Relaxed structures from a DFT study of O on Ge's site at the extrinsic stacking fault on (111) in Ge (Fd-3m)

They can include metastable forms, forms that only their symmetry keeps from distorting, and reference structures, such as a clean host or a free molecule. Many lattices were held, and may come from another functional. Learned potentials proposed many of the starting structures, and made any amorphous part.

A periodic cell with the fault and a point defect at one site (167 Ge and 1 O atoms), relaxed in r2SCAN:
168
Lattice="12.0491 -6.9566 0 0 13.9131 0 0 0 22.9983" pbc="T T T"
Ge 10.131 -3.566 0.006
Ge 3.897 -0.033 0.005
Ge 1.92 3.39 0.004
Ge 10.074 3.602 0.006
Ge 8.157 6.922 0.007
Ge 1.978 10.556 0.006
Ge 12.045 6.955 2.207
Ge 8.032 0 2.446
Ge 4.016 6.955 2.447
Ge 6.032 -3.484 2.452
Ge 10.079 -3.506 2.469
Ge 3.972 -0.02 2.468
Ge 1.969 3.449 2.468
Ge 6.018 3.474 2.452
Ge 10.045 3.526 2.47
Ge 8.076 6.936 2.47
Ge -0.001 6.965 2.452
Ge 2.004 10.482 2.469
Ge 8.046 -4.645 3.256
Ge 6.013 -1.157 3.25
Ge 10.043 -1.17 3.251
Ge 1.927 -1.113 3.281
Ge 0 2.225 3.281
Ge 4.005 2.312 3.255
Ge 8.042 2.327 3.251
Ge 2.005 5.785 3.25
Ge 6.036 5.8 3.251
Ge 10.122 5.844 3.287
Ge 0.001 9.29 3.255
Ge 4.009 9.282 3.251
Ge 8.038 -4.641 5.717
Ge 2.002 -1.157 5.731
Ge 6.021 -1.16 5.713
Ge 10.042 -1.162 5.714
Ge -0.001 2.311 5.731
Ge 4.011 2.315 5.716
Ge 8.034 2.321 5.714
Ge 2.006 5.794 5.713
Ge 6.027 5.797 5.714
Ge 10.045 5.799 5.735
Ge 0 9.281 5.717
Ge 4.015 9.277 5.714
Ge 4.015 -2.318 6.54
Ge 8.032 -2.319 6.534
Ge 6.025 1.16 6.533
Ge 10.042 1.16 6.534
Ge -0.001 4.636 6.54
Ge 4.017 4.637 6.533
Ge 8.034 4.639 6.542
Ge 2.008 8.115 6.534
Ge 6.025 8.117 6.534
Ge 10.043 -5.798 6.557
Ge 2.007 1.159 6.555
Ge 0.001 11.596 6.556
Ge 10.038 -5.796 9.032
Ge 4.02 -2.322 9.02
Ge 8.033 -2.318 9.016
Ge 2.011 1.161 9.031
Ge 6.025 1.158 9.016
Ge 10.04 1.159 9.016
Ge 0 4.642 9.02
Ge 4.016 4.639 9.016
Ge 8.028 4.635 9.022
Ge 2.009 8.115 9.016
Ge 6.024 8.115 9.016
Ge 0 11.591 9.031
Ge 8.028 -4.636 9.843
Ge 2.011 -1.162 9.845
Ge 6.026 -1.161 9.842
Ge 10.039 -1.158 9.841
Ge -0.001 2.322 9.845
Ge 4.019 2.32 9.842
Ge 8.03 2.316 9.842
Ge 2.008 5.798 9.842
Ge 6.021 5.796 9.842
Ge 10.037 5.794 9.845
Ge -0.001 9.27 9.843
Ge 4.017 9.273 9.842
Ge 8.029 -4.635 12.296
Ge 2.012 -1.161 12.298
Ge 6.028 -1.16 12.296
Ge 10.041 -1.156 12.296
Ge 0.001 2.323 12.298
Ge 4.022 2.321 12.295
Ge 8.032 2.316 12.297
Ge 2.01 5.8 12.297
Ge 6.022 5.797 12.297
Ge 10.038 5.795 12.298
Ge 0.001 9.27 12.296
Ge 4.019 9.273 12.296
Ge 6.023 -3.478 13.125
Ge 10.037 -3.476 13.115
Ge 0 0 13.109
Ge 4.021 0.002 13.116
Ge 8.033 -0.001 13.121
Ge 2.013 3.48 13.116
Ge 6.027 3.479 13.125
Ge 10.041 3.473 13.115
Ge 0 6.955 13.125
Ge 4.016 6.956 13.122
Ge 8.028 6.959 13.115
Ge 2.009 10.43 13.116
Ge 6.028 -3.48 15.608
Ge 10.036 -3.471 15.594
Ge 0 0 15.586
Ge 4.026 0 15.594
Ge 8.033 -0.001 15.602
Ge 2.013 3.485 15.595
Ge 6.023 3.477 15.607
Ge 10.038 3.471 15.594
Ge 0.001 6.96 15.608
Ge 4.017 6.956 15.602
Ge 8.025 6.956 15.594
Ge 2.013 10.427 15.595
Ge 8.041 -4.642 16.431
Ge 2.015 -1.163 16.393
Ge 6.031 -1.162 16.431
Ge 10.042 -1.154 16.43
Ge 0.001 2.326 16.393
Ge 4.011 2.315 16.429
Ge 8.03 2.315 16.43
Ge 2.01 5.803 16.431
Ge 6.021 5.795 16.43
Ge 10.036 5.794 16.393
Ge 0.001 9.283 16.431
Ge 4.022 9.273 16.431
Ge 2.016 -1.163 18.842
Ge 0.001 2.326 18.842
Ge 10.035 5.793 18.843
Ge 8.04 -4.641 18.896
Ge 6.029 -1.165 18.891
Ge 10.044 -1.154 18.891
Ge 4.015 2.317 18.893
Ge 8.028 2.318 18.891
Ge 2.006 5.803 18.891
Ge 6.022 5.792 18.891
Ge 0.001 9.282 18.896
Ge 4.023 9.274 18.892
Ge 10.071 -5.813 19.67
Ge 4.016 -2.318 19.7
Ge 8.044 -2.324 19.714
Ge 1.984 1.145 19.663
Ge 6.017 1.153 19.713
Ge 10.043 1.171 19.714
Ge 0.001 4.636 19.7
Ge 4.008 4.633 19.713
Ge 8.035 4.638 19.699
Ge 2.01 8.127 19.714
Ge 6.036 8.11 19.714
Ge 0.002 11.627 19.669
Ge 10.285 -5.936 22.12
O 0.013 0.005 22.12
Ge 1.774 1.023 22.111
Ge 0.003 11.873 22.119
Ge 8.088 -2.373 22.172
Ge 4.036 -2.331 22.16
Ge 5.952 1.14 22.171
Ge 10.063 1.235 22.173
Ge 3.964 4.583 22.171
Ge 8.015 4.627 22.159
Ge 0 4.659 22.16
Ge 6.101 8.096 22.173
Ge 1.99 8.189 22.172
Ge 6.047 -3.491 22.993
Ge 8.034 0 22.987
Ge 6.005 3.466 22.993
Ge 0.001 6.981 22.992
Ge 4.018 6.956 22.987

A periodic cell with the fault and a point defect at one site (167 Ge and 1 O atoms), relaxed in r2SCAN:
168
Lattice="12.0491 -6.9566 0 0 13.9131 0 0 0 22.9983" pbc="T T T"
Ge 10.019 3.493 0.003
Ge 8.034 6.93 0.003
O 11.361 6.56 0.283
Ge 11.918 6.88 2.198
Ge 10.03 -3.473 2.437
Ge 4.012 0.005 2.376
Ge 8.018 -0.015 2.429
Ge 12.043 -0.002 2.431
Ge 2.011 3.471 2.376
Ge 6.007 3.468 2.433
Ge 3.997 6.951 2.429
Ge 2.007 10.422 2.437
Ge 6.02 10.429 2.431
Ge 10.006 3.449 2.451
Ge 7.991 6.941 2.451
Ge 12.042 -4.686 3.124
Ge 1.963 12.771 3.124
Ge 6.001 -1.164 3.239
Ge 3.997 2.307 3.242
Ge 1.993 5.778 3.239
Ge 9.989 5.766 3.241
Ge 10.032 -1.156 3.251
Ge 8.003 2.295 3.261
Ge 12.039 2.315 3.25
Ge 5.99 5.783 3.261
Ge 4.015 9.265 3.251
Ge 8.025 9.268 3.25
Ge 12.047 -4.688 5.627
Ge 1.964 12.776 5.627
Ge 6.013 -1.16 5.697
Ge 10.034 -1.165 5.706
Ge 4.011 2.315 5.7
Ge 8.023 2.307 5.717
Ge 12.044 2.314 5.707
Ge 2.002 5.787 5.697
Ge 6.01 5.794 5.717
Ge 10.037 5.794 5.703
Ge 4.008 9.271 5.705
Ge 8.027 9.273 5.707
Ge 12.044 -2.352 6.485
Ge 8.023 -2.32 6.528
Ge 2.002 1.155 6.512
Ge 6.014 1.154 6.536
Ge 10.04 1.154 6.534
Ge 4.007 4.63 6.536
Ge 8.025 4.632 6.523
Ge 12.046 4.638 6.517
Ge 2.003 8.107 6.528
Ge 6.02 8.117 6.534
Ge 10.04 8.112 6.517
Ge 3.985 11.606 6.485
Ge 10.05 -5.794 9.003
Ge 4.007 -2.31 8.982
Ge 8.035 -2.314 9.011
Ge 2.008 1.159 9
Ge 6.027 1.159 9.017
Ge 10.048 1.159 9.014
Ge 0.004 4.624 8.982
Ge 4.018 4.639 9.017
Ge 8.038 4.64 9.007
Ge 2.014 8.114 9.011
Ge 6.028 8.121 9.014
Ge 0.007 11.6 9.003
Ge 8.041 -4.634 9.829
Ge 2.011 -1.156 9.833
Ge 6.02 -1.163 9.831
Ge 10.052 -1.163 9.83
Ge 0.005 2.319 9.833
Ge 4.016 2.318 9.834
Ge 8.039 2.32 9.833
Ge 2.003 5.794 9.831
Ge 6.029 5.801 9.833
Ge 10.046 5.8 9.829
Ge 0.008 9.279 9.829
Ge 4.02 9.286 9.83
Ge 8.053 -4.629 12.287
Ge 2.023 -1.15 12.292
Ge 6.034 -1.16 12.292
Ge 10.062 -1.152 12.292
Ge 0.016 2.326 12.291
Ge 4.028 2.325 12.292
Ge 8.05 2.326 12.288
Ge 2.013 5.805 12.292
Ge 6.04 5.807 12.288
Ge 10.056 5.805 12.287
Ge 0.018 9.288 12.287
Ge 4.034 9.289 12.292
Ge 6.049 -3.478 13.129
Ge 10.058 -3.471 13.12
Ge 0.014 0.008 13.113
Ge 4.03 0.006 13.121
Ge 8.046 0.004 13.106
Ge 2.021 3.487 13.121
Ge 6.042 3.488 13.107
Ge 10.059 3.486 13.112
Ge 0.014 6.977 13.13
Ge 4.027 6.965 13.106
Ge 8.049 6.968 13.112
Ge 2.023 10.446 13.12
Ge 6.068 -3.477 15.623
Ge 10.074 -3.465 15.605
Ge 0.025 0.014 15.596
Ge 4.038 0.012 15.605
Ge 8.055 0.01 15.591
Ge 2.03 3.49 15.605
Ge 6.052 3.494 15.586
Ge 10.068 3.492 15.596
Ge 0.023 6.992 15.623
Ge 4.037 6.97 15.591
Ge 8.059 6.972 15.596
Ge 2.036 10.456 15.606
Ge 6.052 -1.15 16.425
Ge 2.029 -1.142 16.436
Ge 10.066 -1.141 16.423
Ge 0.027 2.328 16.436
Ge 4.049 2.337 16.42
Ge 8.06 2.332 16.412
Ge 2.03 5.815 16.425
Ge 6.05 5.813 16.412
Ge 10.066 5.811 16.412
Ge 4.046 9.287 16.422
Ge 8.089 -4.637 16.463
Ge 0.029 9.323 16.464
Ge 6.049 -1.152 18.886
Ge 2.041 -1.095 18.898
Ge 10.077 -1.14 18.882
Ge 0.073 2.314 18.897
Ge 4.059 2.343 18.875
Ge 8.065 2.331 18.871
Ge 2.027 5.814 18.886
Ge 6.052 5.818 18.871
Ge 10.058 5.806 18.871
Ge 4.052 9.296 18.882
Ge 8.114 -4.644 18.951
Ge 0.036 9.349 18.952
Ge 4.032 -2.3 19.703
Ge 8.071 -2.305 19.704
Ge 6.062 1.173 19.692
Ge 10.076 1.186 19.7
Ge 0.024 4.641 19.703
Ge 8.051 4.648 19.697
Ge 4.047 4.662 19.692
Ge 2.039 8.142 19.704
Ge 6.065 8.133 19.7
Ge 10.156 -5.838 19.784
Ge 2.084 1.203 19.771
Ge 0.023 11.714 19.786
Ge 6.049 1.151 22.146
Ge 4.021 4.663 22.146
Ge 8.095 -2.368 22.156
Ge 4.039 -2.264 22.162
Ge 1.826 1.054 22.217
Ge 10.074 1.172 22.155
Ge 0.059 4.63 22.162
Ge 8.018 4.629 22.16
Ge 6.051 8.138 22.154
Ge 1.996 8.195 22.156
Ge 11.953 4.857 22.307
Ge 10.181 7.924 22.305
Ge 3.985 0.072 22.918
Ge 2.056 3.414 22.918
Ge 10.135 -3.557 22.993
Ge 6.04 -3.462 22.972
Ge 8.071 -0.018 22.972
Ge 6.017 3.474 22.971
Ge 0.022 6.961 22.972
Ge 4.02 6.999 22.972
Ge 1.987 10.556 22.993

A periodic cell with the fault and a point defect at one site (167 Ge and 1 O atoms), relaxed in r2SCAN:
168
Lattice="12.0491 -6.9566 0 0 13.9131 0 0 0 22.9983" pbc="T T T"
Ge 9.989 3.458 0.028
Ge 2.058 10.422 0.03
O 12.028 6.182 0.532
Ge 12.045 6.667 2.323
Ge 10.052 -3.514 2.395
Ge 8.021 -0.05 2.432
Ge 3.996 -0.018 2.407
Ge 1.997 3.442 2.394
Ge 6.021 3.445 2.436
Ge 0.001 6.937 2.434
Ge 4.028 6.907 2.434
Ge 8.052 6.938 2.408
Ge 6.027 10.401 2.436
Ge 9.999 3.408 2.475
Ge 2.049 10.365 2.476
Ge 0 2.165 3.078
Ge 6.005 -1.191 3.237
Ge 10.048 -1.2 3.238
Ge 4.002 2.296 3.243
Ge 2.003 5.755 3.238
Ge 6.045 5.766 3.238
Ge 8.049 9.252 3.243
Ge 8.003 2.253 3.276
Ge 9.998 5.72 3.274
Ge 0 9.247 3.265
Ge 4.047 9.21 3.277
Ge 2.049 12.679 3.271
Ge -0.001 2.233 5.593
Ge 6.013 -1.181 5.702
Ge 10.042 -1.188 5.697
Ge 4.013 2.3 5.703
Ge 8.023 2.281 5.728
Ge 2.006 5.768 5.697
Ge 6.034 5.776 5.702
Ge 10.038 5.767 5.726
Ge 4.025 9.238 5.728
Ge 0 9.252 5.719
Ge 8.035 9.256 5.703
Ge 2.008 12.726 5.724
Ge 8.03 -2.336 6.525
Ge 2.004 1.138 6.517
Ge 6.012 1.133 6.541
Ge 10.044 1.13 6.535
Ge 0 4.57 6.47
Ge 4.02 4.62 6.525
Ge 8.029 4.606 6.539
Ge 2.006 8.086 6.535
Ge 6.037 8.09 6.542
Ge 10.046 8.093 6.517
Ge 0 11.57 6.543
Ge 4.019 11.563 6.538
Ge 8.032 -2.324 9.01
Ge 6.021 1.148 9.02
Ge 10.043 1.148 9.015
Ge 2.003 1.15 9.003
Ge 0.001 4.609 8.972
Ge 4.018 4.633 9.011
Ge 8.033 4.625 9.018
Ge 2.007 8.104 9.015
Ge 6.03 8.105 9.02
Ge 10.047 8.107 9.003
Ge 0.001 11.585 9.021
Ge 4.018 11.582 9.017
Ge 6.023 -1.169 9.841
Ge 10.051 -1.173 9.824
Ge 0 2.308 9.834
Ge 4.012 2.312 9.831
Ge 8.033 2.307 9.839
Ge 1.998 5.784 9.824
Ge 6.026 5.788 9.842
Ge 10.039 5.79 9.836
Ge 0 9.267 9.84
Ge 4.016 9.263 9.84
Ge 8.037 9.269 9.831
Ge 2.01 12.746 9.836
Ge 8.036 -4.631 12.287
Ge 2.01 -1.154 12.293
Ge 6.024 -1.154 12.296
Ge 10.052 -1.149 12.286
Ge 0.003 2.326 12.29
Ge 4.018 2.324 12.287
Ge 8.038 2.324 12.296
Ge 2.001 5.807 12.286
Ge 6.029 5.803 12.297
Ge 10.043 5.803 12.293
Ge 0.002 9.285 12.296
Ge 4.015 9.281 12.296
Ge 6.026 -3.473 13.114
Ge 10.041 -3.466 13.104
Ge 0.001 0.006 13.113
Ge 4.013 0.008 13.12
Ge 8.036 0.005 13.111
Ge 2.012 3.491 13.104
Ge 6.027 3.483 13.114
Ge 10.045 3.487 13.126
Ge 0.002 6.977 13.135
Ge 4.016 6.962 13.111
Ge 8.038 6.965 13.12
Ge 2.007 10.443 13.126
Ge 6.025 -3.457 15.597
Ge 10.041 -3.446 15.58
Ge 0.001 0.024 15.594
Ge 4.008 0.022 15.604
Ge 8.033 0.023 15.594
Ge 2.013 3.511 15.58
Ge 6.027 3.5 15.596
Ge 10.046 3.506 15.613
Ge 0.001 7.008 15.629
Ge 4.018 6.98 15.594
Ge 8.043 6.978 15.605
Ge 2.007 10.463 15.614
Ge 8.042 -4.611 16.417
Ge 2 -1.134 16.443
Ge 6.024 -1.135 16.417
Ge 10.043 -1.13 16.419
Ge 4.014 2.346 16.417
Ge 8.033 2.342 16.425
Ge 0.003 2.356 16.381
Ge 2.01 5.827 16.42
Ge 6.029 5.821 16.417
Ge 10.053 5.822 16.441
Ge 4.021 9.299 16.425
Ge 0.002 9.335 16.49
Ge 0.003 2.363 18.821
Ge 8.035 -4.588 18.878
Ge 1.998 -1.101 18.909
Ge 6.011 -1.123 18.876
Ge 10.049 -1.117 18.876
Ge 4.016 2.37 18.877
Ge 8.031 2.352 18.887
Ge 2.002 5.84 18.877
Ge 6.039 5.832 18.875
Ge 10.053 5.852 18.907
Ge 4.022 9.31 18.886
Ge 0.002 9.392 18.986
Ge 10.062 -5.735 19.692
Ge 4.007 -2.285 19.706
Ge 8.031 -2.271 19.687
Ge 1.994 1.224 19.697
Ge 6.011 1.194 19.701
Ge 10.043 1.201 19.708
Ge 0.002 4.668 19.691
Ge 4.02 4.686 19.689
Ge 8.044 4.671 19.706
Ge 6.042 8.149 19.699
Ge 2.01 8.159 19.708
Ge 0.001 11.741 19.889
Ge 10.368 -5.753 22.128
Ge 8.027 -2.308 22.138
Ge 1.675 1.2 22.132
Ge 4.025 4.653 22.141
Ge 4.007 -2.277 22.165
Ge 5.93 1.176 22.157
Ge 10.013 1.167 22.161
Ge 0.004 4.702 22.153
Ge 8.042 4.678 22.166
Ge 2.042 8.131 22.161
Ge 6.12 8.133 22.155
Ge 12.046 4.669 22.457
Ge 10.06 -3.454 22.941
Ge 3.816 0.056 22.946
Ge 1.994 3.5 22.94
Ge 8.233 7.012 22.947
Ge 6.026 -3.46 22.975
Ge 7.976 0.004 22.975
Ge 6.023 3.497 22.976
Ge 0.001 6.998 22.977
Ge 4.073 6.967 22.976

A periodic cell with the fault and a point defect at one site (167 Ge and 1 O atoms), relaxed in r2SCAN:
168
Lattice="12.0491 -6.9566 0 0 13.9131 0 0 0 22.9983" pbc="T T T"
Ge 10.047 -3.485 0.03
Ge 8.041 6.955 0.031
Ge 11.805 -6.813 2.138
Ge 6.008 -3.468 2.446
Ge 3.961 0.004 2.425
Ge 7.993 0.042 2.439
Ge 12.017 0.022 2.443
Ge 1.959 3.46 2.435
Ge 5.991 3.496 2.443
Ge 10.032 3.532 2.435
Ge 3.96 6.97 2.439
Ge 1.978 10.482 2.425
Ge 10.007 -3.407 2.478
Ge 7.955 6.951 2.479
Ge 1.833 -1.057 3.081
Ge 5.984 -1.143 3.248
Ge 3.985 2.324 3.246
Ge 12.03 2.347 3.246
Ge 8.016 2.361 3.244
Ge 1.963 5.792 3.245
Ge 3.982 9.303 3.248
Ge 8.014 -4.625 3.265
Ge 11.988 -4.622 3.257
Ge 9.994 -1.102 3.279
Ge 5.953 5.811 3.279
Ge 10 5.847 3.258
Ge 1.926 -1.113 5.599
Ge 8.007 -4.623 5.72
Ge 12.014 -4.63 5.718
Ge 5.995 -1.144 5.705
Ge 10.009 -1.131 5.73
Ge 3.991 2.327 5.707
Ge 8.014 2.34 5.707
Ge 12.029 2.336 5.707
Ge 1.979 5.801 5.708
Ge 5.983 5.809 5.73
Ge 10.016 5.823 5.719
Ge 3.988 9.291 5.705
Ge 3.954 -2.283 6.472
Ge 8.004 -2.305 6.539
Ge 12.018 -2.304 6.534
Ge 1.979 1.169 6.519
Ge 6.006 1.175 6.53
Ge 10.021 1.186 6.543
Ge 3.984 4.642 6.544
Ge 8.004 4.657 6.533
Ge 12.027 4.659 6.52
Ge 1.985 8.124 6.531
Ge 5.998 8.134 6.539
Ge 10.013 -5.781 6.552
Ge 10.023 -5.787 9.029
Ge 3.984 -2.301 8.975
Ge 8.016 -2.311 9.018
Ge 12.031 -2.311 9.016
Ge 1.99 1.163 9.007
Ge 6.015 1.167 9.015
Ge 10.028 1.172 9.022
Ge 3.998 4.642 9.022
Ge 8.017 4.648 9.015
Ge 12.036 4.65 9.007
Ge 1.996 8.119 9.015
Ge 6.008 8.126 9.017
Ge 12.035 -4.63 9.841
Ge 6.001 -1.159 9.825
Ge 10.024 -1.151 9.842
Ge 4.001 2.321 9.834
Ge 8.02 2.329 9.843
Ge 12.038 2.329 9.835
Ge 1.991 5.8 9.844
Ge 6.008 5.806 9.841
Ge 10.026 5.803 9.84
Ge 4.003 9.293 9.826
Ge 8.015 9.284 9.846
Ge 1.991 12.762 9.837
Ge 8.032 -4.637 12.301
Ge 12.047 -4.636 12.297
Ge 2.007 -1.158 12.293
Ge 6.023 -1.167 12.287
Ge 10.038 -1.16 12.297
Ge 4.013 2.32 12.29
Ge 8.034 2.324 12.298
Ge 12.047 2.321 12.291
Ge 2.004 5.794 12.299
Ge 6.024 5.801 12.297
Ge 10.038 5.799 12.297
Ge 4.023 9.281 12.287
Ge 12.046 -6.956 13.116
Ge 6.032 -3.483 13.139
Ge 10.038 -3.48 13.129
Ge 4.022 -0.001 13.104
Ge 8.029 0.001 13.113
Ge 12.046 0 13.116
Ge 2.005 3.473 13.128
Ge 6.023 3.48 13.116
Ge 10.044 3.483 13.128
Ge 4.014 6.958 13.113
Ge 8.032 6.959 13.129
Ge 2.011 10.429 13.104
Ge 6.058 -3.498 15.632
Ge 10.052 -3.488 15.616
Ge 0.011 -0.006 15.598
Ge 4.042 -0.008 15.579
Ge 8.048 -0.006 15.597
Ge 2.013 3.464 15.613
Ge 6.039 3.474 15.597
Ge 10.056 3.481 15.613
Ge 0.01 6.947 15.598
Ge 4.029 6.946 15.597
Ge 8.046 6.951 15.615
Ge 2.028 10.416 15.579
Ge 2.037 -1.175 16.37
Ge 6.047 -1.169 16.423
Ge 10.056 -1.164 16.433
Ge 0.003 2.303 16.447
Ge 4.035 2.306 16.414
Ge 8.049 2.314 16.423
Ge 2.021 5.787 16.423
Ge 6.037 5.788 16.432
Ge 10.057 5.803 16.447
Ge 0.021 9.267 16.415
Ge 4.037 9.262 16.423
Ge 8.076 -4.662 16.494
Ge 2.055 -1.186 18.809
Ge 6.057 -1.177 18.88
Ge 10.068 -1.168 18.896
Ge 0.005 2.287 18.915
Ge 4.053 2.303 18.872
Ge 8.063 2.317 18.882
Ge 2.025 5.773 18.883
Ge 6.046 5.778 18.895
Ge 10.071 5.81 18.915
Ge 0.032 9.252 18.873
Ge 4.048 9.257 18.88
Ge 8.114 -4.685 18.989
Ge 2.04 1.12 19.63
Ge 0.051 11.589 19.63
Ge 4.05 -2.337 19.691
Ge 8.067 -2.335 19.718
Ge 6.061 1.146 19.696
Ge 10.071 1.16 19.708
Ge 0.021 4.615 19.715
Ge 4.031 4.613 19.707
Ge 8.064 4.633 19.715
Ge 2.039 8.093 19.696
Ge 6.057 8.096 19.718
Ge 10.141 -5.854 19.936
Ge 2.011 0.87 22.064
Ge 0.252 11.741 22.064
Ge 4.084 -2.357 22.152
Ge 8.065 -2.308 22.171
Ge 12.048 -2.348 22.175
Ge 6.063 1.16 22.151
Ge 10.117 1.259 22.168
Ge 3.968 4.524 22.166
Ge 8.058 4.655 22.175
Ge 2.029 8.085 22.151
Ge 6.031 8.083 22.171
O 0.712 -0.408 22.433
Ge 10.197 -5.888 22.507
Ge 6.069 -3.504 22.988
Ge 4.089 -0.05 22.976
Ge 8.092 0.044 22.981
Ge 1.925 3.286 22.973
Ge 6.042 3.472 22.983
Ge 10.167 3.65 22.973
Ge 0.016 6.946 22.983
Ge 4.008 6.884 22.982
Ge 2.088 10.4 22.976
